Relaxed structures from a DFT study of the Σ17 (410)[001] symmetric tilt grain boundary in rock-salt MgO

They can include metastable forms and reference structures, such as a clean host or a free molecule. Learned potentials proposed many of the starting structures, and made any amorphous part.

One form of the boundary (59 Mg and 59 O atoms), relaxed in r2SCAN:
118
Lattice="4.2038 0 0 -2.1019 8.6663 0 0 2.5497 32.5716" pbc="T T T"
Mg -1.051 4.333 0
O 1.051 4.333 0
Mg 1.051 2.289 0.512
O 3.153 2.29 0.512
O 1.051 0.254 1.025
Mg 3.153 0.254 1.023
Mg -1.051 6.887 1.53
O 1.051 6.886 1.529
O -1.051 4.845 2.03
Mg 1.051 4.843 2.029
O 1.051 2.802 2.544
Mg 3.153 2.802 2.544
Mg 1.051 0.761 3.081
O 3.153 0.759 3.077
O -1.051 7.397 3.582
Mg 1.051 7.397 3.574
O 1.051 5.351 4.049
Mg -1.051 5.355 4.058
Mg 1.051 3.306 4.581
O 3.153 3.313 4.576
O 1.051 1.302 5.108
Mg 3.153 1.308 5.1
Mg -1.051 7.862 5.688
O 1.051 7.871 5.673
Mg 1.051 5.802 6.041
O -1.051 5.826 6.082
O 1.051 3.877 6.644
Mg 3.153 3.875 6.6
Mg 1.051 1.926 7.225
O 3.153 1.94 7.244
O -1.051 8.571 7.555
Mg 1.051 8.608 7.566
Mg -1.051 8.608 9.485
O 1.051 8.571 9.496
O 1.051 1.94 9.807
Mg 3.153 1.926 9.825
Mg 1.051 3.875 10.45
O 3.153 3.877 10.407
Mg -1.051 5.802 11.009
O 1.051 5.827 10.969
O -1.051 7.871 11.378
Mg 1.051 7.862 11.363
O 3.153 1.302 11.944
Mg 1.051 1.308 11.951
O 1.051 3.313 12.475
Mg 3.153 3.306 12.47
O -1.051 5.351 13.001
Mg 1.051 5.354 12.992
Mg -1.051 7.397 13.476
O 1.051 7.397 13.468
O -1.051 9.427 13.975
Mg 1.051 9.429 13.971
Mg 1.051 2.803 14.509
O 3.153 2.802 14.509
O 1.051 4.843 15.02
Mg 3.153 4.841 15.022
O -1.051 6.886 15.517
Mg 1.051 6.886 15.516
Mg -1.051 8.924 16.028
O 1.051 8.924 16.026
O 1.051 2.292 16.545
Mg 3.153 2.292 16.544
Mg 1.051 4.33 17.055
O 3.153 4.33 17.055
Mg -1.051 6.375 17.55
O 1.051 6.373 17.552
O -1.051 8.414 18.063
Mg 1.051 8.413 18.063
Mg 1.051 1.787 18.601
O 3.153 1.789 18.597
O 1.051 3.819 19.103
Mg 3.153 3.819 19.096
O -1.051 5.865 19.571
Mg 1.051 5.862 19.58
Mg -1.051 7.91 20.102
O 1.051 7.903 20.097
O -1.051 9.914 20.628
Mg 1.051 9.908 20.621
O 3.153 3.345 21.194
Mg 1.051 3.354 21.209
O 1.051 5.389 21.603
Mg 3.153 5.414 21.563
Mg 1.051 7.341 22.122
O -1.051 7.339 22.165
Mg -1.051 9.29 22.746
O 1.051 9.276 22.765
O 1.051 2.645 23.076
Mg 3.153 2.608 23.086
Mg 1.051 2.608 25.006
O 3.153 2.645 25.016
O -1.051 9.276 25.328
Mg 1.051 9.29 25.346
O 1.051 7.339 25.928
Mg -1.051 7.341 25.971
Mg 1.051 5.414 26.53
O 3.153 5.39 26.49
O 1.051 3.345 26.899
Mg 3.153 3.354 26.884
Mg -1.051 9.908 27.471
O 1.051 9.914 27.464
O -1.051 7.903 27.996
Mg 1.051 7.91 27.991
O 1.051 5.865 28.522
Mg 3.153 5.861 28.513
Mg 1.051 3.819 28.998
O 3.153 3.819 28.99
O -1.051 10.457 29.495
Mg 1.051 10.455 29.491
Mg -1.051 8.414 30.028
O 1.051 8.414 30.028
Mg 1.051 6.373 30.543
O 3.153 6.371 30.541
O 1.051 4.33 31.042
Mg 3.153 4.329 31.041
Mg -1.051 10.962 31.549
O 1.051 10.962 31.547
O -1.051 8.926 32.06
Mg 1.051 8.927 32.059

One form of the boundary (59 Mg and 59 O atoms), relaxed in r2SCAN:
118
Lattice="4.2038 0 0 -2.1019 8.6663 0 0 2.5442 32.0542" pbc="T T T"
Mg 0 0 0
O 2.102 0 0
Mg 0 6.621 0.497
O 2.102 6.621 0.498
O 0 4.585 1.025
Mg 2.102 4.588 1.025
Mg 0 2.548 1.549
O 2.102 2.549 1.55
O 0 0.52 2.036
Mg 2.102 0.516 2.03
O 0 7.137 2.507
Mg 2.102 7.14 2.518
Mg 0 5.098 3.076
O 2.102 5.096 3.074
O 0 3.056 3.6
Mg 2.102 3.063 3.593
Mg 0 0.98 4.133
O 2.102 0.989 4.118
Mg 0 7.64 4.484
O 2.102 7.658 4.517
O 0 5.721 5.107
Mg 2.102 5.742 5.104
Mg 0 3.511 5.646
O 2.102 3.529 5.629
Mg 2.102 1.455 6.123
O 0 1.475 6.157
Mg 0 6.292 7.224
O 2.102 6.312 7.222
O 0 8.397 7.261
Mg 2.102 8.401 7.26
O 0 4.261 7.445
Mg 2.102 4.292 7.453
Mg 0 4.294 9.339
O 2.102 4.263 9.346
Mg 0 8.405 9.516
O 2.102 8.4 9.515
O 0 6.315 9.566
Mg 2.102 6.295 9.565
O 2.102 1.472 10.63
Mg 0 1.451 10.665
Mg 2.102 3.507 11.143
O 0 3.526 11.16
Mg 0 5.744 11.688
O 2.102 5.723 11.684
Mg 2.102 7.639 12.315
O 0 7.656 12.281
Mg 0 9.643 12.657
O 2.102 9.652 12.671
Mg 0 3.058 13.194
O 2.102 3.052 13.186
O 0 5.096 13.715
Mg 2.102 5.097 13.713
Mg 0 7.142 14.281
O 2.102 7.138 14.293
O 0 9.181 14.762
Mg 2.102 9.179 14.767
O 0 2.54 15.234
Mg 2.102 2.539 15.238
Mg 0 4.586 15.75
O 2.102 4.583 15.751
O 0 6.627 16.303
Mg 2.102 6.625 16.304
Mg 0 8.672 16.817
O 2.102 8.67 16.82
Mg 0 2.031 17.287
O 2.102 2.029 17.292
O 0 4.072 17.761
Mg 2.102 4.068 17.773
Mg 0 6.114 18.342
O 2.102 6.115 18.339
O 0 8.158 18.868
Mg 2.102 8.152 18.86
O 0 1.559 19.383
Mg 2.102 1.567 19.398
Mg 0 3.572 19.739
O 2.102 3.555 19.773
O 0 5.487 20.37
Mg 2.102 5.467 20.366
Mg 0 7.703 20.911
O 2.102 7.684 20.894
O 0 9.739 21.424
Mg 2.102 9.76 21.39
O 0 2.811 22.539
Mg 2.102 2.806 22.538
Mg 0 4.915 22.489
O 2.102 4.895 22.488
O 0 6.947 22.708
Mg 2.102 6.916 22.715
Mg 0 6.918 24.602
O 2.102 6.95 24.609
Mg 0 2.809 24.794
O 2.102 2.814 24.793
O 0 4.898 24.832
Mg 2.102 4.919 24.83
O 2.102 9.735 25.897
Mg 0 9.756 25.931
O 0 7.682 26.425
Mg 2.102 7.7 26.408
O 2.102 5.489 26.947
Mg 0 5.469 26.95
O 0 3.552 27.537
Mg 2.102 3.57 27.57
O 0 10.222 27.936
Mg 2.102 10.23 27.921
Mg 0 8.147 28.461
O 2.102 8.154 28.454
O 0 6.114 28.98
Mg 2.102 6.112 28.978
Mg 0 4.071 29.536
O 2.102 4.074 29.547
Mg 0 10.695 30.024
O 2.102 10.691 30.018
O 0 8.661 30.504
Mg 2.102 8.662 30.505
Mg 0 6.623 31.03
O 2.102 6.626 31.03
O 0 4.589 31.557
Mg 2.102 4.589 31.557

One form of the boundary (59 Mg and 59 O atoms), relaxed in r2SCAN:
118
Lattice="4.2038 0 0 -2.1019 8.6663 0 -2.1019 3.6488 31.9277" pbc="T T T"
O 0 3.311 0.263
Mg 2.102 3.309 0.264
Mg 0 1.273 0.773
O 2.102 1.275 0.774
Mg 0 7.909 1.27
O 2.102 7.907 1.268
O 0 5.861 1.768
Mg 2.102 5.862 1.766
Mg 0 3.816 2.296
O 2.102 3.816 2.297
O 0 1.779 2.837
Mg 2.102 1.777 2.84
Mg -2.102 8.422 3.311
O 0 8.425 3.321
Mg 0 6.387 3.778
O 2.102 6.38 3.766
O 0 4.32 4.322
Mg 2.102 4.317 4.331
Mg 0 2.305 4.889
O 2.102 2.3 4.901
O -2.102 8.897 5.444
Mg 0 8.894 5.463
Mg 2.102 6.842 5.743
O 0 6.872 5.784
Mg 0 4.945 6.282
O 2.102 4.927 6.317
O 0 2.906 7.039
Mg 2.102 2.907 7.057
Mg -2.102 9.458 7.406
O 0 9.468 7.431
Mg 0 3.805 8.892
O 2.102 3.779 8.887
Mg 0 8.133 9.041
O -2.102 8.088 9.052
O 0 5.841 9.161
Mg 2.102 5.802 9.199
Mg -2.102 9.675 10.436
O 0 9.686 10.405
O 0 3.083 10.781
Mg 2.102 3.059 10.755
Mg 0 5.287 11.305
O 2.102 5.269 11.301
Mg -2.102 7.163 12.015
O 0 7.18 11.976
O -2.102 9.184 12.389
Mg 0 9.177 12.368
Mg 0 2.612 12.87
O 2.102 2.605 12.862
O 0 4.628 13.376
Mg 2.102 4.623 13.377
O -2.102 6.662 13.968
Mg 0 6.665 13.954
Mg -2.102 8.72 14.462
O 0 8.719 14.454
O 0 2.08 14.926
Mg 2.102 2.079 14.924
Mg 0 4.11 15.433
O 2.102 4.111 15.432
Mg -2.102 6.158 15.964
O 0 6.158 15.964
O -2.102 8.204 16.495
Mg 0 8.205 16.494
Mg -2.102 10.236 17.004
O 0 10.235 17.002
O 0 3.596 17.474
Mg 2.102 3.596 17.465
Mg 0 5.65 17.973
O 2.102 5.653 17.959
Mg -2.102 7.692 18.55
O 0 7.687 18.552
O -2.102 9.71 19.066
Mg 0 9.703 19.057
O 2.102 3.131 19.539
Mg 0 3.138 19.56
Mg 2.102 5.152 19.912
O 0 5.135 19.952
O -2.102 7.047 20.627
Mg 0 7.028 20.623
O 0 9.232 21.147
Mg -2.102 9.256 21.172
O 0 2.63 21.522
Mg 2.102 2.64 21.491
Mg -2.102 6.513 22.729
O 0 6.475 22.767
Mg 0 4.183 22.887
O 2.102 4.227 22.876
O -2.102 8.536 23.04
Mg 0 8.51 23.035
O 0 2.847 24.497
Mg 2.102 2.857 24.522
Mg -2.102 9.408 24.87
O 0 9.409 24.889
O -2.102 7.388 25.611
Mg 0 7.37 25.645
O 0 5.443 26.144
Mg -2.102 5.473 26.185
Mg 0 3.421 26.464
O 2.102 3.418 26.484
O -2.102 10.015 27.027
Mg 0 10.01 27.039
Mg -2.102 7.999 27.597
O 0 7.995 27.606
Mg 0 5.928 28.15
O -2.102 5.935 28.161
O 0 3.89 28.606
Mg 2.102 3.893 28.616
Mg -2.102 10.538 29.088
O 0 10.537 29.091
O -2.102 8.5 29.63
Mg 0 8.499 29.631
Mg -2.102 6.453 30.161
O 0 6.454 30.16
O -2.102 4.408 30.66
Mg 0 4.406 30.658
O -2.102 11.04 31.153
Mg 0 11.043 31.154
Mg -2.102 9.006 31.664
O 0 9.004 31.664
